Relaxed surfaces of Mg2B2N (R-3m)

Miller indices refer to the conventional cell with roughly a = 3.1 Å, c = 18.3 Å. A slab's termination, or an adsorbate's site, needn't be the most stable one. Unless it was free, the lattice is the bulk crystal's, which may come from another functional.

A (0 1 -1 11) slab (32 B, 32 Mg and 16 N atoms), relaxed in r2SCAN:
80
Lattice="6.1984 0 0 -1.5496 11.5565 0 0 0 25.0809" pbc="T T F"
Mg 0.007 1.281 7.015
Mg 3.104 1.281 7.01
N 1.556 2.503 7.442
N 4.654 2.474 7.42
B 0.75 7.368 7.602
B 2.392 7.369 7.608
B -0.748 7.645 7.563
B 3.893 7.637 7.561
Mg -0.007 3.729 7.96
Mg 3.12 3.726 7.979
B 1.571 6.04 8.346
B -0.096 6.148 8.444
B 3.24 6.148 8.438
Mg -0.009 10.17 8.448
Mg 3.117 10.187 8.442
N 1.552 11.488 8.562
N 4.655 11.508 8.58
B 4.67 5.376 9.051
Mg 1.557 1.253 9.237
Mg 4.655 1.304 9.275
B 4.666 3.883 10.024
Mg 4.662 8.003 9.986
Mg 1.544 8.051 10.005
B 1.568 3.454 10.314
N 3.102 9.342 10.314
N 0.004 9.352 10.334
B -0.012 3.12 10.532
B 3.142 3.129 10.533
Mg 1.555 10.677 10.788
Mg 4.652 10.666 10.795
Mg -0.019 5.675 11.324
Mg 3.135 5.674 11.365
B 0.034 1.595 11.464
B 3.087 1.602 11.469
N 1.552 6.967 11.691
N 4.663 7.036 11.787
B 1.556 0.802 12.003
B 4.656 0.839 11.985
Mg 3.101 8.368 12.198
Mg 0.008 8.386 12.252
Mg 4.656 3.378 12.719
Mg 1.563 3.396 12.773
B 0.008 10.926 12.986
B 3.108 10.962 12.968
N 0.001 4.728 13.185
N 3.112 4.797 13.28
B 1.577 10.162 13.503
B 4.63 10.169 13.507
Mg 1.529 6.09 13.606
Mg 4.683 6.089 13.647
Mg 0.012 1.099 14.177
Mg 3.109 1.087 14.184
B 1.522 8.635 14.438
B 4.676 8.644 14.44
N 4.66 2.412 14.637
N 1.562 2.422 14.658
B 3.095 8.31 14.657
B -0.002 7.881 14.947
Mg 3.12 3.713 14.966
Mg 0.002 3.761 14.986
Mg 0.009 10.46 15.696
Mg 3.107 10.511 15.735
B -0.006 6.388 15.92
N 0.009 0.257 16.391
N 3.112 0.276 16.41
Mg 1.547 1.578 16.529
Mg 4.673 1.594 16.524
B 1.424 5.617 16.533
B 4.76 5.616 16.528
B 3.093 5.724 16.625
Mg 1.544 8.039 16.993
Mg 4.671 8.035 17.011
B 0.77 4.127 17.411
B 5.412 4.119 17.408
B 2.272 4.395 17.363
B 3.914 4.396 17.37
N 3.108 9.261 17.529
N 0.01 9.29 17.552
Mg 1.56 10.484 17.961
Mg 4.657 10.484 17.956

A (1 0 -1 10) slab (28 B, 28 Mg and 14 N atoms), relaxed in r2SCAN with the first 24 atoms held:
70
Lattice="6.1984 0 0 0 10.8048 0 0 0 24.8544" pbc="T T F"
B 0 4.867 10.688
B 3.099 4.867 10.688
B 1.55 5.631 11.156
B 4.649 5.631 11.156
Mg 1.55 9.672 11.571
Mg 4.649 9.672 11.571
N 1.55 0.958 11.675
N 4.649 0.958 11.675
Mg 1.55 3.048 11.779
Mg 4.649 3.048 11.779
B 1.55 7.089 12.193
B 4.649 7.089 12.193
B 0 7.853 12.661
B 3.099 7.853 12.661
Mg 0 1.089 13.076
Mg 3.099 1.089 13.076
N 0 3.18 13.18
N 3.099 3.18 13.18
Mg 0 5.271 13.284
Mg 3.099 5.271 13.284
B 0 9.312 13.698
B 3.099 9.312 13.698
B 1.55 10.075 14.166
B 4.649 10.075 14.166
Mg 3.118 7.226 7.133
Mg 6.172 6.709 7.173
N 0.015 4.647 7.42
B 3.664 0.812 7.739
B 0.321 3.38 7.653
B 2.139 1.309 7.838
B 0.539 1.782 8.046
B 5.071 1.435 8.069
N 1.544 7.259 8.303
N 4.643 7.203 8.367
B 3.491 2.322 8.477
Mg 4.649 9.409 8.737
B 1.743 2.724 8.817
Mg 4.682 4.995 8.819
Mg 1.504 5.194 8.844
Mg 1.575 9.354 8.756
B 2.96 3.55 9.529
N 0.012 9.526 10.004
Mg 3.123 7.385 10.054
Mg 6.182 7.421 10.06
N 3.105 9.478 10.068
Mg 0.005 0.78 10.314
Mg 3.112 0.753 10.351
Mg 1.544 3.358 14.541
Mg 4.636 3.385 14.503
N 4.643 5.465 14.786
Mg 1.566 7.522 14.794
Mg 4.625 7.558 14.801
N 1.537 5.417 14.851
B 4.788 0.588 15.326
B 6.005 1.414 16.038
Mg 0.046 9.748 16.011
Mg 3.066 9.947 16.035
Mg 3.099 5.533 16.117
Mg 6.173 5.589 16.099
B 4.257 1.816 16.377
N 3.105 7.74 16.487
N 0.006 7.683 16.551
B 1.011 2.356 16.808
B 2.677 2.702 16.785
B 5.609 2.829 17.017
B 4.084 3.326 17.116
B 1.228 0.758 17.202
N 1.535 10.296 17.435
Mg 4.63 7.716 17.721
Mg 1.576 8.234 17.682

A (01-15) slab (12 B, 12 Mg and 6 N atoms), relaxed in r2SCAN:
30
Lattice="3.0992 0 0 1.5496 7.5308 0 0 0 25.8597" pbc="T T F"
Mg 3.094 6.646 7.027
N 1.545 5.393 7.245
Mg 3.094 4.044 7.521
B 0.752 1.375 7.804
B 2.336 1.375 7.803
B 3.095 0.466 9.29
Mg 1.545 5.442 9.438
N 3.095 4.057 9.618
Mg 1.546 2.712 9.817
B 1.545 0.028 9.977
B 3.096 6.48 11.499
Mg 3.096 3.95 11.746
Mg 3.096 1.12 11.914
N 1.546 2.535 11.856
B 1.546 6.087 12.115
B 1.547 4.888 13.723
Mg 1.547 2.324 13.923
N 3.096 0.909 13.981
Mg 3.096 7.025 14.091
B 3.097 4.495 14.339
B 3.097 3.415 15.861
Mg 3.097 0.731 16.02
N 3.097 6.917 16.219
Mg 1.548 5.532 16.399
B 1.548 2.978 16.547
B 0.791 2.069 18.034
B 2.306 2.069 18.035
Mg 3.098 6.931 18.316
N 1.548 5.582 18.592
Mg 3.098 4.329 18.811

A (10-11) slab (24 B, 24 Mg and 12 N atoms), relaxed in r2SCAN with the first 28 atoms held:
60
Lattice="6.1984 0 0 -1.5496 6.124 0 0 0 30.2511" pbc="T T F"
N 1.55 3.65 11.427
N 4.649 3.65 11.427
B 1.55 0.674 11.866
B 4.649 0.674 11.866
Mg 0 2.706 12.47
Mg 3.099 2.706 12.47
Mg 1.55 4.986 13.038
Mg 4.649 4.986 13.038
B 1.55 0.895 13.642
B 4.649 0.895 13.642
N 0 4.042 14.082
N 3.099 4.042 14.082
B 0 1.066 14.521
B 3.099 1.066 14.521
Mg 1.55 3.099 15.126
Mg 4.649 3.099 15.126
Mg 0 5.378 15.693
Mg 3.099 5.378 15.693
B 0 1.287 16.297
B 3.099 1.287 16.297
N 1.55 4.434 16.737
N 4.649 4.434 16.737
B 1.55 1.458 17.177
B 4.649 1.458 17.177
Mg 0 3.491 17.781
Mg 3.099 3.491 17.781
Mg 1.55 5.77 18.348
Mg 4.649 5.77 18.348
Mg 0.237 1.54 7.356
Mg 4.88 4.505 7.714
Mg 1.258 4.609 7.758
N 3.078 4.651 8.361
N -0.016 3.176 8.457
B 1.557 0.229 8.663
B 3.093 6.054 8.72
B 3.068 0.491 9.264
B 0.052 0.338 9.356
Mg 4.749 2.228 9.886
Mg 1.466 2.269 9.915
Mg -0.006 4.71 10.509
Mg 3.103 4.678 10.586
B 3.096 0.62 11.04
B 0.01 0.563 11.076
B 4.623 1.586 18.871
B 1.519 1.629 18.955
N 0.028 4.839 19.473
N 3.11 4.759 19.524
B 3.104 1.718 19.725
B -0.072 1.679 19.805
Mg 4.72 3.694 20.135
Mg 1.509 3.682 20.238
Mg 1.447 0.151 20.942
B 3.689 1.658 21.422
B 5.505 1.686 21.45
Mg 3.197 5.482 21.562
B 2.773 2.762 22.193
B 4.665 2.909 22.201
N 1.992 3.838 22.306
N 4.853 4.316 22.296
Mg 0.296 3.462 23.073
